Relaxed structures from a DFT study of the reaction In (adatom) + Al (top layer) → In (top layer) + Al (adatom) (incorporation of an adatom) on clean AlN(10-10)

They can include metastable forms and reference structures, such as a clean host or a free molecule. Learned potentials proposed many of the starting structures, and made any amorphous part.

A slab (Al48H16InN48, net moment 1 μB), relaxed in r2SCAN+rVV10 with the first 48 atoms held:
113
Lattice="12.4152 0 0 0 9.9456 0 0 0 22.5" pbc="T T F"
H 0 4.48 6
H 3.104 4.48 6
H 6.208 4.48 6
H 9.311 4.48 6
H 0 9.453 6
H 3.104 9.453 6
H 6.208 9.453 6
H 9.311 9.453 6
H 0 2.213 6.542
H 3.104 2.213 6.542
H 6.208 2.213 6.542
H 9.311 2.213 6.542
H 0 7.186 6.542
H 3.104 7.186 6.542
H 6.208 7.186 6.542
H 9.311 7.186 6.542
Al 0 0 7.501
Al 3.104 0 7.501
Al 6.208 0 7.501
Al 9.311 0 7.501
N 0 1.898 7.501
N 3.104 1.898 7.501
N 6.208 1.898 7.501
N 9.311 1.898 7.501
Al 0 4.973 7.501
Al 3.104 4.973 7.501
Al 6.208 4.973 7.501
Al 9.311 4.973 7.501
N 0 6.871 7.501
N 3.104 6.871 7.501
N 6.208 6.871 7.501
N 9.311 6.871 7.501
Al 1.552 2.486 8.397
Al 4.656 2.486 8.397
Al 7.76 2.486 8.397
Al 10.863 2.486 8.397
N 1.552 4.385 8.397
N 4.656 4.385 8.397
N 7.76 4.385 8.397
N 10.863 4.385 8.397
Al 1.552 7.459 8.397
Al 4.656 7.459 8.397
Al 7.76 7.459 8.397
Al 10.863 7.459 8.397
N 1.552 9.357 8.397
N 4.656 9.357 8.397
N 7.76 9.357 8.397
N 10.863 9.357 8.397
N 1.558 1.881 10.188
N 4.65 1.874 10.168
N 7.764 1.875 10.169
N 10.859 1.88 10.188
Al 1.554 4.934 10.204
Al 4.647 4.941 10.183
Al 7.768 4.941 10.183
Al 10.861 4.934 10.205
N 1.554 6.846 10.183
N 4.653 6.848 10.176
N 7.763 6.847 10.176
N 10.861 6.846 10.183
Al 1.553 9.913 10.199
Al 4.653 9.913 10.193
Al 7.762 9.913 10.193
Al 10.863 9.913 10.199
Al 6.205 2.469 11.031
N 6.208 4.359 11.043
Al 6.208 7.466 11.031
Al 0.001 2.481 11.055
Al 3.119 2.477 11.071
Al 9.298 2.478 11.066
N 0 4.366 11.098
N 3.114 4.365 11.102
N 9.301 4.365 11.105
Al 0 7.453 11.052
Al 3.106 7.457 11.054
Al 9.309 7.456 11.054
N 0 9.339 11.089
N 3.104 9.342 11.091
N 6.208 9.338 11.07
N 9.311 9.341 11.091
N 6.206 1.843 12.813
Al 6.208 4.932 12.835
N 0.001 1.854 12.893
N 3.13 1.865 12.913
N 9.289 1.864 12.909
N 0 6.821 12.891
N 3.112 6.817 12.893
N 6.209 6.823 12.852
N 9.301 6.816 12.896
Al 6.207 9.901 12.936
Al 0 4.92 12.974
Al 3.112 4.917 12.966
Al 9.299 4.916 12.974
Al 0.001 9.896 12.962
Al 3.109 9.905 12.966
Al 9.307 9.903 12.964
Al 1.562 2.585 13.541
Al 10.856 2.585 13.539
Al 1.556 7.563 13.532
Al 4.667 7.563 13.537
Al 7.748 7.567 13.536
Al 10.859 7.562 13.532
Al 7.708 2.535 13.615
Al 4.709 2.528 13.653
N 1.561 4.338 13.739
N 4.704 4.341 13.72
N 7.706 4.335 13.733
N 10.853 4.337 13.74
N 1.555 9.313 13.724
N 4.663 9.312 13.714
N 7.752 9.316 13.715
N 10.86 9.313 13.724
In 6.126 4.32 15.778

A slab (Al48H16InN48, net moment 1 μB), relaxed in r2SCAN+rVV10 with the first 48 atoms held:
113
Lattice="12.4152 0 0 0 9.9456 0 0 0 22.5" pbc="T T F"
H 0 4.48 6
H 3.104 4.48 6
H 6.208 4.48 6
H 9.311 4.48 6
H 0 9.453 6
H 3.104 9.453 6
H 6.208 9.453 6
H 9.311 9.453 6
H 0 2.213 6.542
H 3.104 2.213 6.542
H 6.208 2.213 6.542
H 9.311 2.213 6.542
H 0 7.186 6.542
H 3.104 7.186 6.542
H 6.208 7.186 6.542
H 9.311 7.186 6.542
Al 0 0 7.501
Al 3.104 0 7.501
Al 6.208 0 7.501
Al 9.311 0 7.501
N 0 1.898 7.501
N 3.104 1.898 7.501
N 6.208 1.898 7.501
N 9.311 1.898 7.501
Al 0 4.973 7.501
Al 3.104 4.973 7.501
Al 6.208 4.973 7.501
Al 9.311 4.973 7.501
N 0 6.871 7.501
N 3.104 6.871 7.501
N 6.208 6.871 7.501
N 9.311 6.871 7.501
Al 1.552 2.486 8.397
Al 4.656 2.486 8.397
Al 7.76 2.486 8.397
Al 10.863 2.486 8.397
N 1.552 4.385 8.397
N 4.656 4.385 8.397
N 7.76 4.385 8.397
N 10.863 4.385 8.397
Al 1.552 7.459 8.397
Al 4.656 7.459 8.397
Al 7.76 7.459 8.397
Al 10.863 7.459 8.397
N 1.552 9.357 8.397
N 4.656 9.357 8.397
N 7.76 9.357 8.397
N 10.863 9.357 8.397
N 1.549 1.875 10.176
N 4.656 1.874 10.175
N 7.763 1.875 10.176
N 10.863 1.877 10.179
Al 1.552 4.944 10.195
Al 4.656 4.946 10.187
Al 7.76 4.944 10.195
Al 10.863 4.938 10.201
N 4.656 6.847 10.174
N 10.863 6.848 10.182
N 1.56 6.851 10.183
N 7.752 6.851 10.183
Al 1.552 9.906 10.196
Al 4.656 9.907 10.195
Al 7.76 9.906 10.196
Al 10.863 9.909 10.197
Al 0 2.482 11.046
Al 3.102 2.472 11.037
Al 6.21 2.472 11.037
Al 9.312 2.482 11.046
N 0.004 4.367 11.096
N 3.11 4.359 11.085
N 6.201 4.359 11.085
N 9.307 4.367 11.096
Al 0.005 7.453 11.051
Al 3.121 7.461 11.069
Al 6.19 7.461 11.069
Al 9.307 7.453 11.051
N -0.001 9.338 11.087
N 3.103 9.344 11.081
N 6.208 9.344 11.081
N 9.312 9.338 11.087
N 0.001 1.854 12.881
N 3.097 1.851 12.87
N 6.214 1.852 12.87
N 9.311 1.854 12.881
Al 3.087 4.941 12.914
Al 6.225 4.941 12.915
N 0.003 6.824 12.891
N 3.119 6.829 12.882
N 6.193 6.829 12.882
N 9.309 6.824 12.891
Al 0.002 4.927 12.972
Al 9.309 4.927 12.972
Al 0.003 9.895 12.957
Al 3.113 9.881 12.952
Al 6.199 9.881 12.952
Al 9.309 9.895 12.957
Al 4.656 2.532 13.522
Al 1.552 2.587 13.525
Al 7.759 2.587 13.525
Al 10.863 2.588 13.527
Al 1.567 7.563 13.527
Al 7.745 7.563 13.527
Al 10.863 7.569 13.529
N 1.569 4.341 13.74
N 4.656 4.314 13.737
N 7.743 4.34 13.74
N 10.863 4.337 13.736
N 1.554 9.315 13.72
N 4.656 9.332 13.72
N 7.758 9.315 13.72
N 10.863 9.319 13.725
Al 4.656 7.536 13.768
In 4.653 5.306 15.834

A slab (Al48H16InN48, net moment 1 μB), relaxed in r2SCAN+rVV10 with the first 48 atoms held:
113
Lattice="12.4152 0 0 0 9.9456 0 0 0 22.5" pbc="T T F"
H 0 4.48 6
H 3.104 4.48 6
H 6.208 4.48 6
H 9.311 4.48 6
H 0 9.453 6
H 3.104 9.453 6
H 6.208 9.453 6
H 9.311 9.453 6
H 0 2.213 6.542
H 3.104 2.213 6.542
H 6.208 2.213 6.542
H 9.311 2.213 6.542
H 0 7.186 6.542
H 3.104 7.186 6.542
H 6.208 7.186 6.542
H 9.311 7.186 6.542
Al 0 0 7.501
Al 3.104 0 7.501
Al 6.208 0 7.501
Al 9.311 0 7.501
N 0 1.898 7.501
N 3.104 1.898 7.501
N 6.208 1.898 7.501
N 9.311 1.898 7.501
Al 0 4.973 7.501
Al 3.104 4.973 7.501
Al 6.208 4.973 7.501
Al 9.311 4.973 7.501
N 0 6.871 7.501
N 3.104 6.871 7.501
N 6.208 6.871 7.501
N 9.311 6.871 7.501
Al 1.552 2.486 8.397
Al 4.656 2.486 8.397
Al 7.76 2.486 8.397
Al 10.863 2.486 8.397
N 1.552 4.385 8.397
N 4.656 4.385 8.397
N 7.76 4.385 8.397
N 10.863 4.385 8.397
Al 1.552 7.459 8.397
Al 4.656 7.459 8.397
Al 7.76 7.459 8.397
Al 10.863 7.459 8.397
N 1.552 9.357 8.397
N 4.656 9.357 8.397
N 7.76 9.357 8.397
N 10.863 9.357 8.397
N 1.568 1.892 10.194
N 4.645 1.878 10.166
N 7.759 1.891 10.173
N 10.862 1.883 10.187
Al 1.567 4.92 10.225
Al 4.637 4.935 10.185
Al 7.761 4.936 10.18
Al 10.858 4.933 10.218
N 1.548 6.833 10.17
N 4.656 6.84 10.166
N 7.774 6.839 10.156
N 10.86 6.843 10.184
Al 1.554 9.926 10.196
Al 4.644 9.927 10.18
Al 7.767 9.933 10.182
Al 10.867 9.911 10.199
Al 0.004 7.448 11.048
Al 9.31 7.449 11.046
Al 3.098 7.458 11.034
Al 6.219 7.496 10.976
N 6.209 9.35 11.028
Al 6.172 2.444 11.075
Al 0.011 2.478 11.062
Al 3.144 2.459 11.14
Al 9.304 2.483 11.05
N 6.198 4.351 11.065
N 9.277 4.371 11.145
N 12.412 4.363 11.115
N 0.003 9.339 11.092
N 3.104 9.334 11.066
N 9.308 9.341 11.093
N 3.141 4.36 11.163
N 6.233 1.774 12.808
Al 6.209 5.065 12.766
N 3.053 6.863 12.824
N 6.31 6.924 12.751
N 3.079 1.787 12.915
N 9.311 1.89 12.895
N 12.409 1.865 12.902
N 9.305 6.806 12.909
N 12.397 6.811 12.886
Al 3.088 9.832 12.934
Al 6.217 9.839 12.881
Al 0.001 4.915 12.993
Al 9.27 4.915 13.025
Al 3.126 4.976 13.029
Al 0.004 9.906 12.969
Al 9.32 9.927 12.958
Al 7.701 2.504 13.506
Al 1.577 2.574 13.549
Al 10.867 2.599 13.548
Al 1.532 7.562 13.519
Al 7.791 7.637 13.498
Al 10.862 7.568 13.532
Al 4.68 7.346 13.588
N 4.67 9.217 13.715
N 1.536 9.301 13.747
N 10.858 9.319 13.721
N 7.772 9.368 13.739
N 1.574 4.334 13.761
N 10.834 4.349 13.775
N 7.573 4.303 13.852
N 4.773 5.069 13.96
In 4.7 1.838 14.474
Al 5.953 4.305 15.172

A slab (Al48H16InN48, net moment 1 μB), relaxed in r2SCAN+rVV10 with the first 48 atoms held:
113
Lattice="12.4152 0 0 0 9.9456 0 0 0 22.5" pbc="T T F"
H 0 4.48 6
H 3.104 4.48 6
H 6.208 4.48 6
H 9.311 4.48 6
H 0 9.453 6
H 3.104 9.453 6
H 6.208 9.453 6
H 9.311 9.453 6
H 0 2.213 6.542
H 3.104 2.213 6.542
H 6.208 2.213 6.542
H 9.311 2.213 6.542
H 0 7.186 6.542
H 3.104 7.186 6.542
H 6.208 7.186 6.542
H 9.311 7.186 6.542
Al 0 0 7.501
Al 3.104 0 7.501
Al 6.208 0 7.501
Al 9.311 0 7.501
N 0 1.898 7.501
N 3.104 1.898 7.501
N 6.208 1.898 7.501
N 9.311 1.898 7.501
Al 0 4.973 7.501
Al 3.104 4.973 7.501
Al 6.208 4.973 7.501
Al 9.311 4.973 7.501
N 0 6.871 7.501
N 3.104 6.871 7.501
N 6.208 6.871 7.501
N 9.311 6.871 7.501
Al 1.552 2.486 8.397
Al 4.656 2.486 8.397
Al 7.76 2.486 8.397
Al 10.863 2.486 8.397
N 1.552 4.385 8.397
N 4.656 4.385 8.397
N 7.76 4.385 8.397
N 10.863 4.385 8.397
Al 1.552 7.459 8.397
Al 4.656 7.459 8.397
Al 7.76 7.459 8.397
Al 10.863 7.459 8.397
N 1.552 9.357 8.397
N 4.656 9.357 8.397
N 7.76 9.357 8.397
N 10.863 9.357 8.397
N 1.552 1.891 10.173
N 4.667 1.878 10.166
N 7.743 1.892 10.194
N 10.864 1.883 10.187
Al 1.55 4.936 10.179
Al 4.674 4.935 10.185
Al 7.744 4.92 10.225
Al 10.868 4.933 10.218
N 1.537 6.839 10.156
N 4.655 6.84 10.167
N 7.764 6.833 10.17
N 10.867 6.843 10.184
Al 1.545 9.933 10.182
Al 4.667 9.926 10.18
Al 7.757 9.926 10.196
Al 10.86 9.911 10.199
Al 0.002 7.449 11.046
Al 9.307 7.448 11.048
Al 3.093 7.497 10.976
Al 6.213 7.458 11.034
N 3.103 9.35 11.028
Al 3.139 2.443 11.074
Al 0.007 2.483 11.05
Al 6.168 2.459 11.139
Al 9.301 2.478 11.062
N 3.113 4.35 11.063
N 0.034 4.371 11.146
N 9.315 4.363 11.115
N 0.003 9.341 11.093
N 6.208 9.335 11.066
N 9.308 9.34 11.091
N 6.171 4.359 11.162
N 3.08 1.776 12.808
Al 3.103 5.063 12.764
N 3.001 6.922 12.751
N 6.259 6.861 12.824
N 6.232 1.789 12.917
N 0 1.89 12.895
N 9.317 1.865 12.902
N 0.006 6.806 12.909
N 9.329 6.812 12.887
Al 3.097 9.841 12.884
Al 6.221 9.833 12.937
Al 0.042 4.915 13.026
Al 9.31 4.916 12.993
Al 6.185 4.975 13.028
Al 9.307 9.906 12.969
Al 12.407 9.927 12.958
Al 1.611 2.503 13.506
Al 7.735 2.574 13.549
Al 10.859 2.6 13.548
Al 1.521 7.637 13.498
Al 7.779 7.562 13.519
Al 10.865 7.568 13.532
Al 4.631 7.346 13.585
N 4.641 9.213 13.713
N 7.775 9.301 13.747
N 10.868 9.319 13.721
N 1.54 9.368 13.739
N 7.737 4.334 13.761
N 10.893 4.349 13.775
N 1.739 4.303 13.853
N 4.538 5.063 13.956
In 4.613 1.863 14.47
Al 3.351 4.314 15.17

A slab (Al48H16InN48, net moment 1 μB), relaxed in r2SCAN+rVV10 with the first 48 atoms held:
113
Lattice="12.4152 0 0 0 9.9456 0 0 0 22.5" pbc="T T F"
H 0 4.48 6
H 3.104 4.48 6
H 6.208 4.48 6
H 9.311 4.48 6
H 0 9.453 6
H 3.104 9.453 6
H 6.208 9.453 6
H 9.311 9.453 6
H 0 2.213 6.542
H 3.104 2.213 6.542
H 6.208 2.213 6.542
H 9.311 2.213 6.542
H 0 7.186 6.542
H 3.104 7.186 6.542
H 6.208 7.186 6.542
H 9.311 7.186 6.542
Al 0 0 7.501
Al 3.104 0 7.501
Al 6.208 0 7.501
Al 9.311 0 7.501
N 0 1.898 7.501
N 3.104 1.898 7.501
N 6.208 1.898 7.501
N 9.311 1.898 7.501
Al 0 4.973 7.501
Al 3.104 4.973 7.501
Al 6.208 4.973 7.501
Al 9.311 4.973 7.501
N 0 6.871 7.501
N 3.104 6.871 7.501
N 6.208 6.871 7.501
N 9.311 6.871 7.501
Al 1.552 2.486 8.397
Al 4.656 2.486 8.397
Al 7.76 2.486 8.397
Al 10.863 2.486 8.397
N 1.552 4.385 8.397
N 4.656 4.385 8.397
N 7.76 4.385 8.397
N 10.863 4.385 8.397
Al 1.552 7.459 8.397
Al 4.656 7.459 8.397
Al 7.76 7.459 8.397
Al 10.863 7.459 8.397
N 1.552 9.357 8.397
N 4.656 9.357 8.397
N 7.76 9.357 8.397
N 10.863 9.357 8.397
N 1.561 1.881 10.18
N 4.656 1.877 10.174
N 7.75 1.881 10.181
N 10.863 1.873 10.178
Al 1.556 4.929 10.197
Al 4.656 4.932 10.197
Al 7.756 4.929 10.197
Al 10.863 4.935 10.197
N 1.549 6.845 10.169
N 4.656 6.845 10.172
N 7.763 6.845 10.169
N 10.863 6.849 10.177
Al 1.553 9.924 10.196
Al 4.656 9.928 10.184
Al 7.758 9.924 10.195
Al 10.863 9.91 10.203
Al 0.004 2.477 11.046
Al 9.307 2.477 11.046
Al 0.001 7.453 11.041
Al 3.101 7.455 11.025
Al 6.21 7.455 11.025
Al 9.311 7.452 11.041
Al 3.129 2.475 11.096
Al 6.182 2.474 11.096
N 0 4.364 11.089
N 3.11 4.364 11.096
N 6.201 4.364 11.096
N 9.311 4.364 11.089
N 0.008 9.339 11.099
N 3.118 9.336 11.088
N 6.194 9.336 11.087
N 9.304 9.339 11.099
N 3.054 6.853 12.826
N 6.258 6.853 12.827
N 3.069 1.829 12.875
N 6.241 1.83 12.876
N 9.327 1.852 12.885
N 12.399 1.852 12.884
Al 3.076 4.948 12.934
Al 6.235 4.948 12.934
N 9.318 6.824 12.875
N 12.409 6.824 12.875
Al 3.075 9.901 12.912
Al 6.238 9.901 12.912
Al 0 4.922 12.959
Al 9.311 4.922 12.959
Al 9.314 9.904 12.976
Al 12.413 9.904 12.977
Al 1.548 2.582 13.509
Al 7.763 2.583 13.509
Al 10.863 2.604 13.531
Al 1.534 7.57 13.514
Al 7.778 7.57 13.514
Al 10.863 7.56 13.525
Al 4.655 7.289 13.582
N 1.551 4.334 13.727
N 7.76 4.335 13.727
N 10.863 4.353 13.734
N 10.863 9.307 13.741
N 4.656 4.735 13.827
N 4.656 9.18 13.818
N 1.561 9.316 13.76
N 7.751 9.316 13.759
In 4.656 2.647 14.298
Al 4.653 0.089 15.467

A slab (Al48H16InN48, net moment 1 μB), relaxed in r2SCAN+rVV10 with the first 48 atoms held:
113
Lattice="12.4152 0 0 0 9.9456 0 0 0 22.5" pbc="T T F"
H 0 4.48 6
H 3.104 4.48 6
H 6.208 4.48 6
H 9.311 4.48 6
H 0 9.453 6
H 3.104 9.453 6
H 6.208 9.453 6
H 9.311 9.453 6
H 0 2.213 6.542
H 3.104 2.213 6.542
H 6.208 2.213 6.542
H 9.311 2.213 6.542
H 0 7.186 6.542
H 3.104 7.186 6.542
H 6.208 7.186 6.542
H 9.311 7.186 6.542
Al 0 0 7.501
Al 3.104 0 7.501
Al 6.208 0 7.501
Al 9.311 0 7.501
N 0 1.898 7.501
N 3.104 1.898 7.501
N 6.208 1.898 7.501
N 9.311 1.898 7.501
Al 0 4.973 7.501
Al 3.104 4.973 7.501
Al 6.208 4.973 7.501
Al 9.311 4.973 7.501
N 0 6.871 7.501
N 3.104 6.871 7.501
N 6.208 6.871 7.501
N 9.311 6.871 7.501
Al 1.552 2.486 8.397
Al 4.656 2.486 8.397
Al 7.76 2.486 8.397
Al 10.863 2.486 8.397
N 1.552 4.385 8.397
N 4.656 4.385 8.397
N 7.76 4.385 8.397
N 10.863 4.385 8.397
Al 1.552 7.459 8.397
Al 4.656 7.459 8.397
Al 7.76 7.459 8.397
Al 10.863 7.459 8.397
N 1.552 9.357 8.397
N 4.656 9.357 8.397
N 7.76 9.357 8.397
N 10.863 9.357 8.397
N 1.553 1.884 10.177
N 4.649 1.875 10.18
N 7.751 1.881 10.185
N 10.868 1.875 10.185
Al 1.558 4.929 10.194
Al 4.663 4.928 10.2
Al 7.751 4.927 10.2
Al 10.857 4.935 10.194
N 1.546 6.843 10.167
N 4.662 6.843 10.169
N 7.763 6.844 10.169
N 10.862 6.851 10.176
Al 1.555 9.933 10.181
Al 4.669 9.923 10.187
Al 7.754 9.922 10.206
Al 10.86 9.915 10.199
Al 3.109 7.448 11.009
Al 12.413 7.448 11.025
Al 6.214 7.465 11.037
Al 9.304 7.454 11.041
Al 0.008 2.488 11.052
Al 3.118 2.479 11.092
Al 6.18 2.464 11.113
Al 9.304 2.478 11.053
N 3.108 4.364 11.09
N 6.203 4.355 11.098
N 9.312 4.364 11.088
N 12.413 4.371 11.086
N 0.021 9.339 11.109
N 3.095 9.329 11.064
N 6.201 9.344 11.098
N 9.316 9.34 11.101
N 6.254 6.837 12.83
N 3.07 6.851 12.811
N 3.019 1.811 12.864
N 6.238 1.826 12.901
N 9.329 1.853 12.894
N 12.411 1.857 12.905
Al 3.099 4.949 12.929
Al 6.225 4.94 12.948
Al 12.407 4.932 12.943
N 9.317 6.824 12.871
N 12.402 6.844 12.866
Al 3.187 9.893 12.861
Al 12.378 9.919 12.931
Al 9.305 4.923 12.957
Al 6.199 9.891 13.004
Al 9.306 9.904 12.981
Al 7.759 2.58 13.532
Al 10.86 2.613 13.537
Al 1.548 7.5 13.488
Al 7.768 7.564 13.52
Al 10.849 7.562 13.521
Al 1.551 2.625 13.575
Al 4.667 7.408 13.55
N 7.765 4.335 13.73
N 1.548 4.387 13.715
N 10.866 4.362 13.729
N 4.63 9.2 13.736
N 4.651 4.676 13.813
N 1.573 9.287 13.83
N 7.768 9.305 13.76
N 10.878 9.311 13.751
In 4.631 2.597 14.274
Al 1.92 0.263 15.393

A slab (Al48H16InN48, net moment 1 μB), relaxed in r2SCAN+rVV10 with the first 48 atoms held:
113
Lattice="12.4152 0 0 0 9.9456 0 0 0 22.5" pbc="T T F"
H 0 4.48 6
H 3.104 4.48 6
H 6.208 4.48 6
H 9.311 4.48 6
H 0 9.453 6
H 3.104 9.453 6
H 6.208 9.453 6
H 9.311 9.453 6
H 0 2.213 6.542
H 3.104 2.213 6.542
H 6.208 2.213 6.542
H 9.311 2.213 6.542
H 0 7.186 6.542
H 3.104 7.186 6.542
H 6.208 7.186 6.542
H 9.311 7.186 6.542
Al 0 0 7.501
Al 3.104 0 7.501
Al 6.208 0 7.501
Al 9.311 0 7.501
N 0 1.898 7.501
N 3.104 1.898 7.501
N 6.208 1.898 7.501
N 9.311 1.898 7.501
Al 0 4.973 7.501
Al 3.104 4.973 7.501
Al 6.208 4.973 7.501
Al 9.311 4.973 7.501
N 0 6.871 7.501
N 3.104 6.871 7.501
N 6.208 6.871 7.501
N 9.311 6.871 7.501
Al 1.552 2.486 8.397
Al 4.656 2.486 8.397
Al 7.76 2.486 8.397
Al 10.863 2.486 8.397
N 1.552 4.385 8.397
N 4.656 4.385 8.397
N 7.76 4.385 8.397
N 10.863 4.385 8.397
Al 1.552 7.459 8.397
Al 4.656 7.459 8.397
Al 7.76 7.459 8.397
Al 10.863 7.459 8.397
N 1.552 9.357 8.397
N 4.656 9.357 8.397
N 7.76 9.357 8.397
N 10.863 9.357 8.397
N 1.558 1.883 10.178
N 4.652 1.87 10.183
N 7.757 1.878 10.186
N 10.861 1.877 10.179
Al 1.57 4.931 10.19
Al 4.658 4.93 10.206
Al 7.748 4.93 10.2
Al 10.854 4.94 10.187
N 1.557 6.843 10.16
N 7.767 6.85 10.175
N 10.854 6.849 10.166
N 4.653 6.85 10.18
Al 1.576 9.932 10.173
Al 4.655 9.915 10.216
Al 7.755 9.919 10.216
Al 10.847 9.921 10.173
Al 0.006 2.504 11.016
Al 0.003 7.436 10.998
Al 3.1 7.467 11.042
Al 6.21 7.467 11.046
Al 9.312 7.453 11.049
N 0.003 9.33 11.031
Al 3.129 2.459 11.114
Al 6.182 2.461 11.116
Al 9.302 2.479 11.054
N 3.108 4.354 11.099
N 6.204 4.354 11.096
N 9.312 4.367 11.09
N 12.414 4.372 11.063
N 3.077 9.346 11.123
N 6.209 9.343 11.104
N 9.338 9.342 11.131
Al 0.005 0.006 12.762
N 6.263 6.838 12.835
N 12.404 6.821 12.794
N 3.042 6.857 12.839
N 3.023 1.805 12.903
N 6.249 1.822 12.898
N 9.349 1.843 12.911
N 12.395 1.872 12.863
Al 0.001 4.932 12.911
Al 6.227 4.943 12.946
Al 3.094 4.956 12.937
N 9.328 6.846 12.892
Al 9.298 4.935 12.952
Al 3.11 9.881 13.02
Al 6.189 9.885 13.015
Al 9.328 9.899 13.002
Al 1.545 2.625 13.513
Al 7.762 2.572 13.538
Al 10.865 2.651 13.514
Al 7.764 7.571 13.534
Al 4.66 7.391 13.571
Al 1.512 7.471 13.552
Al 10.892 7.462 13.578
N 7.77 4.329 13.723
N 1.537 4.375 13.71
N 10.87 4.395 13.716
N 4.636 9.177 13.734
N 4.653 4.697 13.809
N 1.405 9.291 13.84
N 7.791 9.313 13.774
N 10.993 9.302 13.813
In 4.654 2.614 14.295
Al 12.398 9.076 15.196

A slab (Al48H16InN48, net moment 1 μB), relaxed in r2SCAN+rVV10 with the first 48 atoms held:
113
Lattice="12.4152 0 0 0 9.9456 0 0 0 22.5" pbc="T T F"
H 0 4.48 6
H 3.104 4.48 6
H 6.208 4.48 6
H 9.311 4.48 6
H 0 9.453 6
H 3.104 9.453 6
H 6.208 9.453 6
H 9.311 9.453 6
H 0 2.213 6.542
H 3.104 2.213 6.542
H 6.208 2.213 6.542
H 9.311 2.213 6.542
H 0 7.186 6.542
H 3.104 7.186 6.542
H 6.208 7.186 6.542
H 9.311 7.186 6.542
Al 0 0 7.501
Al 3.104 0 7.501
Al 6.208 0 7.501
Al 9.311 0 7.501
N 0 1.898 7.501
N 3.104 1.898 7.501
N 6.208 1.898 7.501
N 9.311 1.898 7.501
Al 0 4.973 7.501
Al 3.104 4.973 7.501
Al 6.208 4.973 7.501
Al 9.311 4.973 7.501
N 0 6.871 7.501
N 3.104 6.871 7.501
N 6.208 6.871 7.501
N 9.311 6.871 7.501
Al 1.552 2.486 8.397
Al 4.656 2.486 8.397
Al 7.76 2.486 8.397
Al 10.863 2.486 8.397
N 1.552 4.385 8.397
N 4.656 4.385 8.397
N 7.76 4.385 8.397
N 10.863 4.385 8.397
Al 1.552 7.459 8.397
Al 4.656 7.459 8.397
Al 7.76 7.459 8.397
Al 10.863 7.459 8.397
N 1.552 9.357 8.397
N 4.656 9.357 8.397
N 7.76 9.357 8.397
N 10.863 9.357 8.397
N 1.548 1.885 10.167
N 4.667 1.876 10.166
N 7.745 1.89 10.192
N 10.865 1.883 10.186
Al 1.544 4.938 10.176
Al 4.674 4.937 10.18
Al 7.747 4.922 10.221
Al 10.868 4.932 10.217
N 1.542 6.842 10.167
N 4.657 6.843 10.171
N 7.762 6.837 10.178
N 10.868 6.844 10.185
Al 1.547 9.927 10.185
Al 4.666 9.922 10.186
Al 7.757 9.924 10.197
Al 10.861 9.913 10.199
N 3.106 4.351 11.034
Al 3.098 7.486 10.996
Al 6.212 7.454 11.044
N 3.102 9.343 11.042
Al 0.009 2.479 11.053
Al 3.129 2.45 11.056
Al 6.172 2.47 11.124
Al 9.303 2.477 11.06
N 0.031 4.369 11.141
N 6.177 4.365 11.145
N 9.315 4.362 11.111
Al 0.002 7.454 11.05
Al 9.309 7.452 11.051
N 0.002 9.342 11.092
N 6.21 9.335 11.076
N 9.31 9.341 11.09
N 3.062 1.81 12.79
Al 3.122 4.996 12.755
N 3.059 6.874 12.799
N 6.245 1.827 12.91
N 0 1.883 12.9
N 9.322 1.861 12.901
N 0.017 6.811 12.907
N 6.217 6.835 12.865
N 9.323 6.817 12.887
Al 3.094 9.895 12.895
Al 6.226 9.886 12.946
Al 0.036 4.921 13.018
Al 6.166 4.934 13.02
Al 9.311 4.922 12.987
Al 9.309 9.9 12.969
Al 12.412 9.917 12.96
Al 1.6 2.514 13.523
Al 7.755 2.589 13.549
Al 10.861 2.601 13.547
Al 4.642 7.522 13.522
Al 1.549 7.614 13.51
Al 7.764 7.552 13.528
Al 10.868 7.564 13.534
N 4.644 9.297 13.69
N 7.768 9.295 13.735
N 10.87 9.314 13.722
N 1.55 9.351 13.726
N 1.704 4.321 13.841
N 7.742 4.347 13.755
N 10.888 4.352 13.767
N 4.535 4.674 13.882
In 4.618 2.15 14.379
Al 3.255 4.351 15.196
